Relaxed point defects in In2SnO5 (Pnma)

Each is one defect in a periodic cell, named by the atoms that it adds and removes. Nearby atoms may have rearranged, and its site needn't be the most stable one. Unless it was free, the lattice is the bulk crystal's, which may come from another functional.

One O vacancy (In32O79Sn16, charge +2), relaxed in r2SCAN:
127
Lattice="7.239 -7.3509 0 7.239 7.3509 0 0 0 15.129" pbc="T T T"
O 8.217 -4.502 0.11
O 8.314 -0.866 0.11
O 8.316 2.704 0.11
O 8.217 6.337 0.11
O 11.589 -0.915 0.474
O 11.59 2.749 0.475
Sn 4.521 -2.763 1.063
Sn 11.756 -2.754 1.062
O 3.848 -0.931 1.062
Sn 11.8 0.917 1.075
O 3.844 2.765 1.061
Sn 4.44 0.918 1.177
In 7.917 -6.436 1.427
In 7.873 -2.655 1.388
In 7.881 0.919 1.401
In 7.868 4.491 1.389
O 10.045 -2.52 2.261
O 10.111 0.919 2.28
O 10.046 4.355 2.26
O 5.787 -2.741 2.621
O 2.677 0.916 2.553
O 13.144 0.918 2.575
O 5.782 4.577 2.622
O 5.77 0.919 2.654
O 7.949 -4.47 2.769
O 7.87 -0.856 2.796
O 7.868 2.695 2.798
O 7.948 6.305 2.771
In 9.923 -4.365 3.377
In 2.686 -1.153 3.377
In 9.811 -0.844 3.625
In 9.811 2.681 3.624
In 6.229 -4.558 3.92
In 13.466 -0.956 3.92
In 6.109 -0.904 3.922
In 6.106 2.74 3.924
O 4.167 -0.823 4.805
O 11.58 -0.837 4.784
O 4.165 2.663 4.807
O 11.582 2.677 4.783
O 9.478 -2.662 4.944
O 9.482 4.499 4.945
O 9.454 0.92 4.954
O 6.735 -6.434 5.077
O 6.442 0.919 5.233
O 6.399 -2.695 5.254
O 6.399 4.535 5.255
In 4.267 -2.783 6.165
In 11.5 -2.728 6.165
In 11.477 0.922 6.181
In 4.556 0.918 6.348
Sn 8.123 -2.706 6.439
Sn 8.125 0.919 6.442
Sn 8.125 4.544 6.437
Sn 8.057 -6.431 6.568
O 7.77 -4.557 6.879
O 7.78 6.396 6.884
O 7.752 -0.883 6.993
O 7.753 2.722 6.992
O 4.675 -4.627 7.435
O 11.914 -0.882 7.434
O 2.641 0.923 7.395
O 4.636 -1.019 7.483
O 4.637 2.861 7.481
O 9.803 -2.706 7.682
O 9.8 0.92 7.692
O 9.807 4.543 7.682
O 6.373 0.92 8.047
O 6.747 -6.432 8.19
O 6.76 -2.749 8.215
O 6.761 4.588 8.212
Sn 6.351 -4.575 8.675
Sn 6.355 -0.921 8.71
Sn 6.354 2.762 8.708
Sn 6.353 6.414 8.673
In 2.956 2.824 8.949
In 2.956 -0.991 8.95
In 10.193 -0.9 8.974
In 10.194 2.741 8.974
O 8.075 -4.6 9.848
O 8.075 6.435 9.848
O 8.041 -0.855 9.887
O 8.04 2.694 9.887
O 5.03 -4.584 10.162
O 5.029 -0.929 10.219
O 12.269 -0.931 10.16
O 2.965 0.917 10.19
O 5.028 2.766 10.217
O 2.947 -2.775 10.353
O 10.186 -2.74 10.352
O 10.213 0.919 10.35
In 8.29 -2.761 11.193
In 1.078 0.915 11.157
In 8.328 0.918 11.228
In 8.29 4.594 11.193
In 4.666 -2.743 11.53
In 4.651 0.92 11.493
In 11.939 0.916 11.489
In 4.667 4.579 11.528
O 6.586 -6.435 12.318
O 6.575 -2.747 12.358
O 6.579 0.919 12.363
O 6.575 4.582 12.358
O 8.662 -4.624 12.494
O 1.424 -0.894 12.496
O 8.665 -0.933 12.524
O 8.668 2.77 12.524
O 11.684 -0.934 12.782
O 11.684 2.771 12.782
O 4.396 -0.847 12.875
O 4.396 2.686 12.875
In 6.534 -4.591 13.74
In 6.597 -0.877 13.708
In 6.602 2.715 13.708
In 6.533 6.427 13.741
Sn 9.909 -4.61 14.048
Sn 2.672 -0.906 14.049
Sn 10.011 -0.925 14.016
Sn 10.014 2.76 14.017
O 10.408 -2.783 14.483
O 3.172 -2.732 14.484
O 10.378 0.917 14.478
O 3 0.918 14.685
O 6.19 -2.597 15.008
O 13.529 0.918 14.984
O 6.188 4.433 15.009
O 6.103 0.92 15.059

One Sn vacancy (In32O80Sn15, charge -4), loosely relaxed in r2SCAN:
127
Lattice="7.239 -7.3509 0 7.239 7.3509 0 0 0 15.129" pbc="T T T"
O 8.279 -4.616 0.117
O 1.04 -0.893 0.118
O 8.282 -0.942 0.094
O 8.281 2.779 0.095
O 4.212 -0.918 0.558
O 11.384 -0.925 0.608
O 4.214 2.759 0.557
O 11.382 2.766 0.609
Sn 11.72 -2.762 1.135
Sn 4.48 -2.748 1.135
Sn 4.488 0.92 1.109
Sn 11.705 0.92 1.11
In 7.863 -6.429 1.398
In 7.882 -2.799 1.399
In 7.908 0.918 1.37
In 7.879 4.638 1.399
O 2.757 0.92 2.217
O 10.002 -2.791 2.304
O 2.762 -2.721 2.304
O 10.001 0.919 2.309
O 5.822 -2.768 2.611
O 5.812 0.919 2.605
O 13.047 0.918 2.57
O 5.824 4.605 2.61
O 7.853 -4.613 2.786
O 7.863 -0.928 2.761
O 7.863 2.766 2.761
O 7.854 6.453 2.786
In 9.724 -0.979 3.645
In 9.723 2.822 3.644
In 9.725 -4.68 3.726
In 2.487 -0.829 3.725
In 6.184 -0.955 3.989
In 6.183 2.793 3.988
In 6.179 -4.678 4.058
In 13.421 -0.837 4.059
O 4.292 -1.015 4.756
O 11.428 -1.026 4.753
O 4.293 2.855 4.756
O 11.427 2.864 4.753
O 2.368 0.921 4.912
O 9.398 0.919 4.924
O 9.334 -2.834 4.962
O 9.336 4.674 4.963
O 6.39 0.918 5.239
O 13.336 0.919 5.222
O 6.411 -2.839 5.279
O 6.411 4.675 5.279
In 4.263 -2.775 6.144
In 11.499 -2.739 6.146
In 4.128 0.919 6.141
In 11.433 0.919 6.113
Sn 8.085 -2.947 6.543
Sn 8.087 0.918 6.458
Sn 8.085 4.78 6.544
O 7.767 -0.991 6.828
O 7.766 2.825 6.829
O 7.739 -4.837 7.005
O 7.741 6.67 7.01
O 4.69 -4.665 7.421
O 4.731 -1.056 7.398
O 11.928 -0.849 7.422
O 4.73 2.89 7.398
O 9.847 -2.755 7.676
O 9.789 0.918 7.663
O 9.847 4.589 7.676
O 2.975 0.917 7.893
O 6.732 0.916 8.131
O 6.839 -2.79 8.327
O 6.834 4.623 8.325
Sn 6.45 -4.691 8.561
Sn 6.386 -0.939 8.597
Sn 6.385 2.77 8.597
Sn 6.449 6.523 8.563
In 10.264 -0.959 8.944
In 2.978 -0.886 8.95
In 10.268 2.795 8.944
In 2.983 2.718 8.951
O 13.565 0.917 9.454
O 8.104 -0.874 9.838
O 8.104 2.71 9.837
O 8.14 -4.568 9.868
O 8.138 6.4 9.87
O 5.034 -4.358 10.089
O 12.269 -1.157 10.089
O 5.103 -0.864 10.147
O 5.101 2.699 10.147
O 10.286 0.919 10.296
O 10.194 -2.812 10.353
O 2.956 -2.705 10.354
O 2.946 0.917 10.523
In 8.287 -2.766 11.122
In 0.98 0.918 11.075
In 8.287 4.599 11.125
In 8.358 0.92 11.154
In 12.11 0.919 11.231
In 4.719 -2.719 11.446
In 4.716 4.557 11.447
In 4.728 0.917 11.494
O 6.605 -2.704 12.344
O 6.603 4.543 12.343
O 6.593 -6.431 12.371
O 6.624 0.92 12.351
O 8.604 -4.559 12.536
O 1.365 -0.953 12.536
O 8.696 -0.9 12.479
O 8.697 2.739 12.48
O 4.455 -0.932 12.807
O 11.715 -0.927 12.786
O 4.454 2.77 12.806
O 11.716 2.768 12.786
In 6.569 -4.591 13.717
In 6.586 -0.924 13.738
In 6.584 2.766 13.739
In 6.569 6.436 13.717
Sn 2.731 -0.918 13.988
Sn 10.019 -0.922 13.976
Sn 2.731 2.757 13.987
Sn 10.018 2.76 13.977
O 3.119 0.92 14.449
O 3.059 -2.751 14.511
O 10.301 -2.761 14.51
O 10.26 0.919 14.54
O 6.193 -2.777 15.01
O 6.216 0.92 15.005
O 13.408 0.922 14.996
O 6.194 4.619 15.01

One Sn vacancy (In32O80Sn15, charge -3, atomic moments summing to 0.8 μB), loosely relaxed in r2SCAN:
127
Lattice="7.239 -7.3509 0 7.239 7.3509 0 0 0 15.129" pbc="T T T"
O 8.281 -4.612 0.119
O 1.042 -0.894 0.119
O 8.283 -0.941 0.085
O 8.282 2.78 0.085
O 4.209 -0.916 0.565
O 11.373 -0.927 0.612
O 4.212 2.759 0.563
O 11.372 2.769 0.614
Sn 11.722 -2.761 1.134
Sn 4.483 -2.747 1.135
Sn 4.49 0.922 1.117
Sn 11.698 0.921 1.107
In 7.867 -6.43 1.406
In 7.885 -2.802 1.398
In 7.914 0.918 1.365
In 7.883 4.643 1.398
O 2.769 0.922 2.25
O 10.003 -2.793 2.303
O 2.763 -2.718 2.303
O 9.993 0.92 2.305
O 5.831 -2.778 2.609
O 5.826 0.92 2.604
O 13.03 0.918 2.576
O 5.831 4.617 2.609
O 7.856 -4.632 2.794
O 7.872 -0.936 2.757
O 7.872 2.774 2.757
O 7.857 6.471 2.794
In 9.732 -0.981 3.637
In 9.732 2.824 3.637
In 9.729 -4.671 3.731
In 2.49 -0.838 3.73
In 6.166 -4.684 4.043
In 6.196 -0.97 3.967
In 13.405 -0.838 4.042
In 6.194 2.804 3.965
O 4.313 -1.037 4.748
O 4.312 2.873 4.748
O 11.421 -1.05 4.764
O 11.421 2.881 4.763
O 9.415 0.918 4.929
O 9.33 -2.855 4.964
O 2.42 0.919 4.951
O 9.332 4.693 4.964
O 6.393 0.918 5.23
O 13.334 0.915 5.228
O 6.408 -2.863 5.286
O 6.41 4.696 5.286
In 4.272 -2.765 6.148
In 4.22 0.918 6.092
In 11.429 0.915 6.122
In 11.51 -2.753 6.15
Sn 8.079 -2.955 6.536
Sn 8.094 0.918 6.455
Sn 8.081 4.789 6.537
O 7.762 -0.993 6.816
O 7.763 2.828 6.818
O 7.803 -4.856 7.066
O 7.806 6.689 7.069
O 4.697 -4.687 7.435
O 4.677 -0.937 7.412
O 11.935 -0.832 7.436
O 4.676 2.771 7.411
O 9.858 -2.747 7.677
O 9.785 0.917 7.669
O 9.861 4.58 7.677
O 2.78 0.918 7.798
O 6.751 0.916 8.134
O 6.737 -2.786 8.229
O 6.736 4.618 8.229
Sn 6.448 -4.692 8.582
Sn 6.386 -0.931 8.601
Sn 6.384 2.763 8.602
Sn 6.448 6.524 8.585
In 2.948 -0.955 8.965
In 10.271 -0.942 8.952
In 2.947 2.791 8.966
In 10.276 2.777 8.95
O 6.364 -6.434 9.494
O 8.095 -0.892 9.832
O 8.094 2.726 9.832
O 8.138 -4.522 9.872
O 8.138 6.355 9.873
O 5.044 -4.352 10.097
O 12.28 -1.163 10.097
O 5.079 -0.877 10.133
O 5.075 2.713 10.132
O 10.294 0.92 10.301
O 10.196 -2.789 10.367
O 2.959 -2.725 10.366
O 2.951 0.917 10.392
In 0.987 0.918 11.064
In 8.297 -2.748 11.167
In 8.36 0.92 11.155
In 8.299 4.579 11.167
In 12.113 0.921 11.263
In 4.721 -2.726 11.467
In 4.714 0.918 11.471
In 4.719 4.565 11.468
O 6.616 0.921 12.332
O 6.611 -6.43 12.379
O 6.607 -2.689 12.365
O 6.607 4.527 12.363
O 8.616 -4.574 12.525
O 1.376 -0.939 12.526
O 8.709 -0.887 12.473
O 8.712 2.727 12.472
O 4.442 -0.911 12.79
O 11.727 -0.921 12.79
O 4.441 2.75 12.789
O 11.727 2.761 12.79
In 6.566 -4.595 13.733
In 6.581 -0.912 13.741
In 6.58 2.757 13.743
In 6.567 6.441 13.731
Sn 2.732 -0.912 13.991
Sn 10.02 -0.92 13.979
Sn 2.732 2.753 13.991
Sn 10.021 2.76 13.981
O 10.316 -2.763 14.492
O 3.075 -2.747 14.493
O 3.114 0.921 14.469
O 10.278 0.92 14.529
O 6.192 -2.779 15.014
O 6.215 0.92 15.003
O 13.41 0.923 15.007
O 6.194 4.623 15.014

One In vacancy (In31O80Sn16, charge -3), loosely relaxed in r2SCAN:
127
Lattice="7.239 -7.3509 0 7.239 7.3509 0 0 0 15.129" pbc="T T T"
O 8.266 -0.945 0.105
O 8.268 2.78 0.105
O 8.338 -4.634 0.173
O 1.099 -0.884 0.171
O 4.261 -0.919 0.574
O 4.26 2.754 0.575
O 11.291 -0.909 0.737
O 11.292 2.743 0.736
Sn 4.526 -2.769 1.077
Sn 11.766 -2.748 1.078
Sn 4.515 0.918 1.087
Sn 11.758 0.917 1.133
In 7.92 -6.435 1.409
In 7.92 -2.791 1.377
In 7.941 0.917 1.373
In 7.921 4.626 1.376
O 10.057 -2.809 2.3
O 2.818 -2.706 2.299
O 2.844 0.918 2.319
O 10.03 0.918 2.358
O 5.833 -2.755 2.597
O 5.833 0.92 2.601
O 5.834 4.595 2.597
O 13.004 0.92 2.695
O 7.887 -4.622 2.803
O 7.908 -0.92 2.763
O 7.907 2.757 2.761
O 7.888 6.461 2.803
In 9.798 -4.589 3.641
In 2.56 -0.923 3.642
In 9.811 -0.947 3.619
In 9.809 2.786 3.618
In 6.173 -0.908 3.92
In 6.173 2.752 3.918
In 6.165 -4.589 3.959
In 13.406 -0.918 3.961
O 11.512 -0.968 4.823
O 4.285 -0.92 4.806
O 4.285 2.758 4.805
O 11.511 2.81 4.823
O 9.376 -2.758 4.864
O 2.171 0.919 4.939
O 9.372 4.596 4.86
O 9.452 0.921 4.998
O 6.445 -2.719 5.199
O 6.45 0.921 5.243
O 6.442 4.56 5.199
O 6.39 -6.429 5.271
In 4.226 0.921 6.188
In 11.477 0.921 6.174
In 11.684 -2.768 6.321
In 4.449 -2.745 6.323
Sn 8.159 -2.746 6.418
Sn 8.159 4.586 6.416
Sn 8.087 -6.431 6.468
Sn 8.101 0.921 6.497
O 7.686 -4.562 6.849
O 7.685 6.401 6.846
O 7.76 -0.941 6.97
O 7.756 2.781 6.969
O 4.592 -0.807 7.482
O 11.894 -0.78 7.486
O 4.59 2.647 7.483
O 11.898 2.618 7.486
O 9.875 -2.723 7.618
O 2.496 0.92 7.644
O 9.876 4.56 7.614
O 9.756 0.921 7.734
O 6.31 -2.749 7.935
O 6.307 4.587 7.933
O 6.708 0.92 8.2
O 6.889 -6.432 8.293
Sn 6.407 -4.582 8.681
Sn 6.333 -0.93 8.672
Sn 6.332 2.769 8.672
Sn 6.405 6.42 8.679
In 2.879 -0.859 9.036
In 10.224 -0.9 8.98
In 2.878 2.701 9.038
In 10.228 2.738 8.981
O 8.097 -4.131 9.649
O 8.097 5.97 9.645
O 8.049 -0.911 9.843
O 8.049 2.75 9.842
O 5.103 -4.612 10.193
O 5.065 -0.971 10.201
O 12.342 -0.903 10.194
O 2.995 0.92 10.246
O 5.065 2.81 10.201
O 3.005 -2.84 10.328
O 10.242 -2.674 10.331
O 10.247 0.918 10.389
In 8.317 -2.697 11.204
In 8.303 0.919 11.176
In 8.319 4.536 11.201
In 4.686 -2.771 11.503
In 4.628 0.92 11.459
In 12.045 0.917 11.509
In 4.684 4.605 11.505
O 6.55 -2.663 12.341
O 6.544 0.919 12.302
O 6.551 4.501 12.34
O 6.604 -6.433 12.487
O 8.662 -0.857 12.518
O 8.662 2.695 12.517
O 8.624 -4.26 12.623
O 1.387 -1.252 12.62
O 4.42 -0.904 12.81
O 11.668 -0.939 12.83
O 4.419 2.741 12.811
O 11.668 2.775 12.829
In 6.674 -4.63 13.652
In 6.552 -0.918 13.71
In 6.553 2.758 13.71
In 6.677 6.465 13.651
Sn 2.742 -0.932 14
Sn 9.985 -0.925 14.022
Sn 2.74 2.766 14.001
Sn 9.985 2.759 14.02
O 3.123 -2.762 14.547
O 10.362 -2.755 14.549
O 3.084 0.917 14.509
O 10.303 0.917 14.544
O 6.23 -2.831 15
O 6.239 0.919 14.989
O 6.23 4.664 14.999
O 13.459 0.916 15.117

One In vacancy (In31O80Sn16, charge -2, atomic moments summing to 0.8 μB), loosely relaxed in r2SCAN:
127
Lattice="7.239 -7.3509 0 7.239 7.3509 0 0 0 15.129" pbc="T T T"
O 8.29 -0.922 0.102
O 8.288 2.755 0.102
O 8.3 -4.592 0.179
O 1.064 -0.924 0.18
O 4.199 -0.91 0.578
O 4.201 2.746 0.578
O 11.375 -0.92 0.672
O 11.374 2.757 0.669
Sn 11.747 -2.768 1.094
Sn 4.505 -2.747 1.093
Sn 4.486 0.918 1.102
Sn 11.75 0.919 1.099
In 7.94 -6.434 1.399
In 7.916 -2.753 1.408
In 7.933 0.915 1.38
In 7.917 4.585 1.407
O 10.048 -2.779 2.297
O 2.808 -2.736 2.297
O 2.815 0.919 2.325
O 10.062 0.918 2.342
O 5.827 -2.741 2.599
O 5.81 0.919 2.606
O 13.073 0.92 2.594
O 5.829 4.581 2.599
O 7.889 -4.603 2.799
O 7.905 -0.895 2.769
O 7.904 2.731 2.768
O 7.89 6.442 2.798
In 9.808 -0.934 3.637
In 9.807 2.772 3.636
In 9.791 -4.581 3.651
In 2.552 -0.93 3.652
In 6.164 -0.901 3.928
In 6.163 2.744 3.927
In 6.167 -4.58 3.95
In 13.41 -0.928 3.951
O 11.522 -0.953 4.82
O 4.276 -0.925 4.809
O 4.275 2.763 4.808
O 11.521 2.795 4.821
O 9.368 -2.745 4.857
O 2.164 0.92 4.934
O 9.366 4.582 4.854
O 9.445 0.92 4.99
O 6.39 -6.43 5.241
O 6.44 -2.717 5.201
O 6.443 0.92 5.249
O 6.438 4.556 5.201
In 4.216 0.921 6.187
In 11.487 0.921 6.179
In 11.689 -2.77 6.326
In 4.453 -2.741 6.327
Sn 8.156 -2.747 6.416
Sn 8.157 4.586 6.414
Sn 8.081 -6.432 6.458
Sn 8.096 0.921 6.495
O 7.683 -4.563 6.848
O 7.681 6.401 6.847
O 7.767 -0.941 6.974
O 7.764 2.782 6.974
O 4.656 -4.727 7.5
O 4.597 -0.804 7.481
O 11.891 -0.785 7.499
O 4.595 2.644 7.482
O 9.873 -2.73 7.617
O 2.489 0.92 7.635
O 9.875 4.568 7.614
O 9.758 0.921 7.721
O 6.317 -2.75 7.945
O 6.312 4.589 7.943
O 6.719 0.92 8.207
O 6.88 -6.432 8.283
Sn 6.417 -4.582 8.68
Sn 6.333 -0.93 8.668
Sn 6.331 2.769 8.668
Sn 6.414 6.42 8.68
In 2.88 -0.853 9.027
In 10.207 -0.901 8.963
In 2.878 2.695 9.028
In 10.211 2.74 8.964
O 8.104 -4.138 9.665
O 8.104 5.975 9.661
O 8.045 -0.915 9.845
O 8.044 2.754 9.844
O 5.148 -4.645 10.23
O 5.067 -0.976 10.2
O 12.386 -0.869 10.23
O 2.996 0.92 10.231
O 5.067 2.812 10.201
O 3.016 -2.863 10.335
O 10.255 -2.651 10.337
O 10.24 0.919 10.365
In 8.325 -2.691 11.2
In 8.304 0.919 11.163
In 8.325 4.531 11.198
In 4.698 -2.76 11.496
In 4.621 0.919 11.452
In 12.008 0.919 11.5
In 4.699 4.594 11.496
O 6.549 0.917 12.304
O 6.554 -2.615 12.354
O 6.555 4.45 12.353
O 8.699 -0.851 12.504
O 8.698 2.688 12.504
O 6.624 -6.433 12.617
O 8.571 -4.284 12.625
O 1.334 -1.227 12.622
O 4.398 -0.888 12.807
O 11.741 -0.908 12.845
O 4.398 2.725 12.807
O 11.738 2.744 12.844
In 6.664 -4.471 13.725
In 6.554 -0.881 13.716
In 6.55 2.716 13.716
In 6.67 6.307 13.725
Sn 9.957 -4.587 13.992
Sn 2.718 -0.928 13.991
Sn 10.005 -0.92 14.016
Sn 10.003 2.755 14.015
O 3.134 -2.761 14.508
O 10.376 -2.755 14.508
O 3.002 0.918 14.536
O 10.334 0.917 14.528
O 6.222 -2.74 15.023
O 6.213 0.917 15.006
O 13.454 0.917 14.983
O 6.224 4.577 15.023

One interstitial O atom (In32O81Sn16, charge -2), loosely relaxed in r2SCAN:
129
Lattice="7.239 -7.3509 0 7.239 7.3509 0 0 0 15.129" pbc="T T T"
O 1.074 -0.919 0.074
O 8.271 -0.859 0.096
O 8.301 2.755 0.088
O 11.536 2.761 0.514
O 4.184 -0.921 0.613
O 4.142 2.767 0.591
O 11.307 -0.914 0.683
Sn 4.537 -2.762 1.122
Sn 11.721 -2.753 1.119
Sn 4.501 0.931 1.087
Sn 11.771 0.924 1.086
In 7.902 -6.447 1.311
In 7.952 -2.747 1.319
In 7.892 0.952 1.382
In 7.929 4.583 1.366
O 2.834 -2.805 2.307
O 10.026 -2.768 2.323
O 2.799 0.894 2.286
O 10.061 1.015 2.271
O 7.879 -4.597 2.489
O 5.859 -2.747 2.619
O 5.824 0.946 2.598
O 13.11 0.915 2.57
O 5.824 4.588 2.598
O 7.93 -0.877 2.726
O 7.924 6.392 2.723
O 7.896 2.776 2.776
In 9.744 -4.644 3.549
In 2.572 -0.981 3.619
In 9.852 -0.787 3.579
In 9.795 2.746 3.679
In 6.225 -0.928 3.906
In 13.467 -0.885 3.903
In 6.325 -4.574 3.951
In 6.174 2.763 3.951
O 4.339 -1.011 4.704
O 11.608 -0.728 4.707
O 4.234 2.765 4.723
O 11.584 2.742 4.762
O 9.332 0.936 4.916
O 9.653 -2.316 5.002
O 2.324 0.578 5.047
O 9.429 4.563 4.957
O 8.316 -4.568 5.069
O 6.43 -6.433 5.239
O 6.421 4.622 5.244
O 6.408 -2.673 5.29
O 6.406 0.869 5.267
In 4.254 -2.74 6.105
In 11.532 -2.709 6.11
In 4.253 0.879 6.106
Sn 8.234 -2.868 6.24
In 11.661 0.947 6.215
Sn 8.115 -6.212 6.392
Sn 8.102 0.829 6.491
Sn 8.11 4.662 6.484
O 7.808 2.75 6.869
O 7.79 6.562 6.935
O 7.735 -1.11 7.076
O 7.67 -4.374 7.391
O 11.875 -0.986 7.416
O 4.684 -0.948 7.422
O 4.707 2.721 7.37
O 4.634 -4.418 7.46
O 9.86 -2.83 7.644
O 9.864 0.897 7.632
O 2.54 1.028 7.678
O 9.786 4.671 7.686
O 6.363 -6.382 7.996
O 6.781 0.897 8.176
O 6.762 4.619 8.181
Sn 6.377 2.757 8.579
Sn 6.378 6.478 8.604
Sn 6.354 -0.944 8.68
Sn 6.271 -4.59 8.79
In 10.177 -0.961 8.919
In 2.95 -0.833 8.934
In 2.919 2.771 8.937
In 10.175 2.762 8.932
O 6.291 -2.741 9.486
O 8.09 -0.863 9.849
O 8.082 2.773 9.833
O 8.054 6.495 9.844
O 7.982 -4.744 9.952
O 12.308 -0.956 10.141
O 4.966 -0.627 10.119
O 5.082 2.812 10.121
O 4.858 -4.809 10.183
O 10.149 -2.774 10.321
O 2.999 -2.699 10.301
O 10.163 0.823 10.332
O 2.938 1.007 10.353
In 8.193 -2.782 11.069
In 8.33 4.608 11.14
In 1.065 0.916 11.229
In 8.293 0.912 11.168
In 4.8 -2.713 11.307
In 4.693 4.599 11.429
In 11.886 0.85 11.501
In 4.681 1.001 11.478
O 6.584 0.976 12.342
O 6.604 4.605 12.31
O 6.557 -6.478 12.354
O 6.576 -2.758 12.377
O 8.672 -4.58 12.46
O 1.452 -0.937 12.488
O 8.616 -0.914 12.507
O 8.686 2.786 12.482
O 11.653 -0.98 12.801
O 4.474 -0.927 12.78
O 4.45 2.823 12.79
O 11.706 2.781 12.782
In 6.536 -4.592 13.71
In 6.567 -0.906 13.713
In 6.593 2.78 13.712
In 6.599 6.412 13.702
Sn 2.792 -0.93 13.986
Sn 9.951 -0.915 13.998
Sn 2.731 2.767 13.967
Sn 10.027 2.77 13.973
O 3.15 0.923 14.425
O 10.378 0.924 14.439
O 3.045 -2.759 14.569
O 10.232 -2.751 14.56
O 6.233 -2.718 15.013
O 13.433 0.841 14.973
O 6.197 0.953 14.992
O 6.193 4.609 14.995
O 8.25 -4.648 15.102

One interstitial O atom (In32O81Sn16, charge -1, atomic moments summing to 0.9 μB), loosely relaxed in r2SCAN:
129
Lattice="7.239 -7.3509 0 7.239 7.3509 0 0 0 15.129" pbc="T T T"
O 1.048 -0.909 0.088
O 8.283 -0.833 0.081
O 8.307 2.745 0.085
O 11.539 2.779 0.51
O 11.396 -0.885 0.608
O 4.076 -0.896 0.692
O 4.039 2.787 0.695
Sn 4.517 -2.74 1.105
Sn 11.751 -2.727 1.071
Sn 11.796 0.947 1.079
Sn 4.478 0.951 1.102
In 7.922 -6.402 1.327
In 7.913 -2.688 1.308
In 7.879 0.958 1.374
In 7.919 4.581 1.356
O 2.806 -2.824 2.292
O 10.037 -2.652 2.257
O 10.085 1.006 2.265
O 2.772 0.94 2.351
O 7.885 -4.502 2.523
O 5.804 -2.713 2.625
O 5.804 0.936 2.605
O 13.132 0.939 2.583
O 5.822 4.593 2.586
O 7.914 -0.855 2.729
O 7.919 6.402 2.731
O 7.893 2.754 2.773
In 9.801 -4.453 3.472
In 2.587 -1.004 3.541
In 9.851 -0.785 3.553
In 9.795 2.746 3.66
In 6.194 -0.929 3.897
In 13.469 -0.89 3.916
In 6.168 2.752 3.932
In 6.326 -4.6 3.952
O 11.596 -0.784 4.71
O 4.24 2.728 4.725
O 4.29 -0.976 4.751
O 11.574 2.756 4.755
O 9.643 -2.437 4.894
O 9.384 0.915 4.943
O 9.431 4.567 4.945
O 8.487 -4.773 5.099
O 2.278 0.524 5.104
O 6.472 -2.741 5.226
O 6.422 4.603 5.234
O 6.393 -6.426 5.286
O 6.417 0.845 5.255
In 4.24 -2.773 6.12
In 11.566 -2.725 6.115
Sn 8.276 -2.894 6.223
In 4.304 0.904 6.16
In 11.579 0.937 6.171
Sn 8.037 -6.241 6.52
Sn 8.099 0.804 6.489
Sn 8.111 4.628 6.472
O 7.803 2.723 6.861
O 7.789 6.517 6.936
O 7.727 -1.142 7.042
O 7.594 -4.349 7.338
O 4.689 -0.987 7.424
O 11.887 -0.956 7.411
O 4.71 2.714 7.382
O 4.638 -4.478 7.46
O 9.878 -2.841 7.605
O 9.839 0.874 7.646
O 2.546 1.012 7.679
O 9.786 4.634 7.685
O 6.511 -6.4 8.103
O 6.733 0.874 8.132
O 6.729 4.589 8.149
Sn 6.386 2.733 8.599
Sn 6.376 6.437 8.622
Sn 6.36 -0.963 8.684
Sn 6.268 -4.584 8.806
In 10.198 -0.956 8.931
In 2.954 -0.86 8.95
In 10.176 2.743 8.946
In 2.943 2.764 8.957
O 6.296 -2.745 9.508
O 8.102 -0.858 9.83
O 8.078 2.753 9.834
O 8.022 -4.722 9.921
O 8.057 6.455 9.85
O 12.292 -0.967 10.135
O 4.97 -0.637 10.125
O 5.072 2.795 10.125
O 4.861 -4.809 10.189
O 10.156 -2.774 10.307
O 3 -2.71 10.306
O 10.17 0.832 10.336
O 2.934 0.987 10.352
In 8.198 -2.777 11.068
In 1.058 0.919 11.214
In 8.301 0.904 11.172
In 8.334 4.607 11.154
In 4.794 -2.705 11.326
In 4.687 4.594 11.445
In 11.888 0.859 11.509
In 4.673 0.991 11.49
O 6.559 -6.462 12.345
O 6.589 0.969 12.343
O 6.6 4.6 12.307
O 6.582 -2.736 12.38
O 8.663 -4.577 12.461
O 1.439 -0.925 12.497
O 8.631 -0.913 12.495
O 8.684 2.787 12.48
O 4.472 -4.541 12.78
O 11.671 -0.965 12.787
O 4.459 -0.898 12.803
O 4.444 2.805 12.804
In 6.537 -4.569 13.705
In 6.571 -0.886 13.698
In 6.609 2.774 13.692
In 6.594 6.431 13.701
Sn 9.954 -4.565 13.975
Sn 2.767 -0.907 14.001
Sn 9.968 -0.893 13.985
Sn 10.03 2.784 13.969
O 10.407 0.942 14.414
O 10.296 -2.729 14.511
O 3.103 0.947 14.473
O 3.04 -2.742 14.561
O 6.206 -2.656 15.012
O 13.467 0.893 14.975
O 6.164 0.968 15.002
O 6.207 4.582 14.976
O 8.239 -4.569 15.121
